Crystal record: NaHTe (P21/m)

NaHTe was derived from RbHSe (P21/m; itself a constructed crystal) by replacing Rb by Na, then replacing Se by Te.

How was it computed?
PBEsol: plane-wave DFT (our DFT code), gave the structure
HSE06: hybrid DFT (our DFT code), relaxed for itself
r2SCAN: meta-GGA DFT (our DFT code), relaxed for itself

Computing times, on virtual CPUs of a shared AMD EPYC server
Method | k-points | One run
PBEsol (our DFT code) | 7×6×5 | 32 s on 1 CPU
r2SCAN (our DFT code) | 7×6×5 | 29 s on 1 CPU
DD-PBE0 (our DFT code) | 4×3×3 | 30 s on 1 CPU
HSE06 (our DFT code) | 4×4×3 | 47 s on 1 CPU
One run is the wall time to compute the 6-atom cell from scratch, at fixed geometry with those k-points, plus any analysis of its bands, orbitals and charges, which differs between methods. One run of DD-PBE0 (our DFT code) leaves out the run for its permittivity. Semilocal runs correct the energies, forces and stresses of HSE06 (our DFT code) for a coarse k-mesh, and a single run's time leaves them out.

Spin-orbit coupling is left out of the properties listed below, though the crystal holds Te. The HSE06 k-mesh is coarse, which can put its gap about 0.05 eV off.

What does the calculation predict?
Property | Method and value
Band gap (eV) | PBEsol gives 1.86, HSE06 gives 2.95, r2SCAN gives 2.50
Formation energy (eV/atom) | PBEsol gives −0.370, HSE06 gives −0.453, r2SCAN gives −0.489
Volume per atom (Å³) | PBEsol gives 23.05, HSE06 gives 24.33, r2SCAN gives 24.12
Mean static permittivity | r2SCAN gives 9.0

In PBEsol the gap is indirect; the valence edge is mainly Te p; the conduction edge is mainly Te p and H s. The machine-learned potential SevenNet-0+D3(BJ) has no result, as it relaxes the crystal to another structure. The cohesive energies that follow leave out zero-point motion and spin-orbit coupling. Auxiliary-field quantum Monte Carlo (AFQMC, in our DFT code with VASP) gives a cohesive energy of 2.44 ± 0.05 eV/atom at the PBEsol geometry, while PBEsol gives 2.47, r2SCAN gives 2.36, Hartree-Fock gives 1.49 and the RPA on Hartree-Fock's orbitals gives 2.20.

What is known of its stability?
At 0 K, PBEsol finds it unstable, with imaginary vibration at the zone centre (down to 136i cm⁻¹), though BEEF-vdW in the program VASP finds no imaginary vibration at the zone centre.

Where are the atoms?
The crystal is monoclinic (P21/m). Its primitive cell in POSCAR format:
NaHTe
1.0
-0.8485 0 -4.3284
0 4.8739 0
6.6023 0 0.2367
H Te Na
2 2 2
Direct
0.5488 0.25 0.9216
0.4512 0.75 0.0784
0.2181 0.25 0.733
0.7819 0.75 0.267
0.2656 0.25 0.2493
0.7344 0.75 0.7507